Relaxed point defects in BaGd2MgO5 (Immm)

Each is one defect in a periodic cell, named by the atoms that it adds and removes. Nearby atoms may have rearranged, and its site needn't be the most stable one. Unless it was free, the lattice is the bulk crystal's, which may come from another functional.

One Gd vacancy (Ba9Gd17Mg9O45, net moment 6 μB), relaxed in r2SCAN:
80
Lattice="-11.3897 0 0 5.6948 -8.762 5.7485 11.3897 -17.524 22.994" pbc="T T T"
O -5.62 -1.504 1.635
O -1.971 -1.504 1.635
Gd -3.796 -2.921 2.337
Gd -7.45 -2.924 2.414
Gd -0.142 -2.924 2.414
O -7.519 -4.478 4.073
O -0.073 -4.478 4.073
O -3.796 -4.404 4.111
Mg -7.584 -5.831 5.731
Mg -0.008 -5.831 5.731
O 1.899 -5.782 5.706
Mg -3.796 -5.694 5.68
O -5.661 -5.979 5.822
O -1.931 -5.979 5.822
O 0.074 -7.257 7.384
O 3.723 -7.257 7.384
O -3.796 -9.433 7.478
O -3.796 -8.091 7.478
Gd 0.048 -8.762 9.124
Gd 3.749 -8.762 9.124
O 1.899 -10.163 9.809
O -1.627 -10.291 9.885
O 5.425 -10.291 9.885
Mg -5.661 -8.762 11.258
Mg -1.931 -8.762 11.258
Ba -3.796 -11.519 11.366
Ba -0.034 -11.608 11.504
Ba 3.832 -11.608 11.504
Mg 1.899 -8.762 11.493
O -1.891 -13.221 13.211
O 5.689 -13.221 13.211
O -1.886 -10.186 13.195
O 1.899 -10.23 13.168
O 5.683 -10.186 13.195
O 1.899 -13.557 13.369
Gd 7.594 -14.602 13.834
Gd -0.142 -14.599 13.911
Gd 3.94 -14.599 13.911
Gd -1.91 -11.655 14.887
Gd 1.899 -11.731 14.899
Gd 5.708 -11.655 14.887
O 7.594 -16.122 15.557
O -0.27 -15.994 15.634
O 4.067 -15.994 15.634
O 7.594 -13.12 15.608
O -0.073 -13.045 15.57
O 3.871 -13.045 15.57
Ba 1.899 -14.766 17.115
O 1.899 -17.524 17.3
O 5.697 -17.524 17.273
O 9.49 -17.524 17.273
Ba 5.661 -14.678 17.252
Ba 9.526 -14.678 17.252
O -0.011 -16.1 18.944
O 3.809 -16.1 18.944
O 7.594 -16.056 18.916
Gd 1.899 -17.524 19.556
Gd 5.664 -17.524 19.562
Gd 9.524 -17.524 19.562
O 1.899 -19.073 21.278
O 5.705 -19.045 21.29
O 9.482 -19.045 21.29
Mg 13.289 -20.591 22.925
Ba 3.959 -17.524 22.916
Ba 11.229 -17.524 22.916
Mg 5.687 -20.455 22.977
O 7.594 -20.503 22.952
Mg 9.5 -20.455 22.977
Ba 7.594 -17.524 22.965
O 3.764 -20.307 23.067
O 11.423 -20.307 23.067
O 5.689 -21.826 24.708
O 9.499 -21.826 24.708
O 13.289 -21.491 24.866
Gd 5.708 -23.393 26.384
Gd 9.479 -23.393 26.384
Gd 13.289 -23.316 26.396
O 11.4 -24.765 27.039
O 15.177 -24.765 27.039
O 7.594 -24.736 27.027
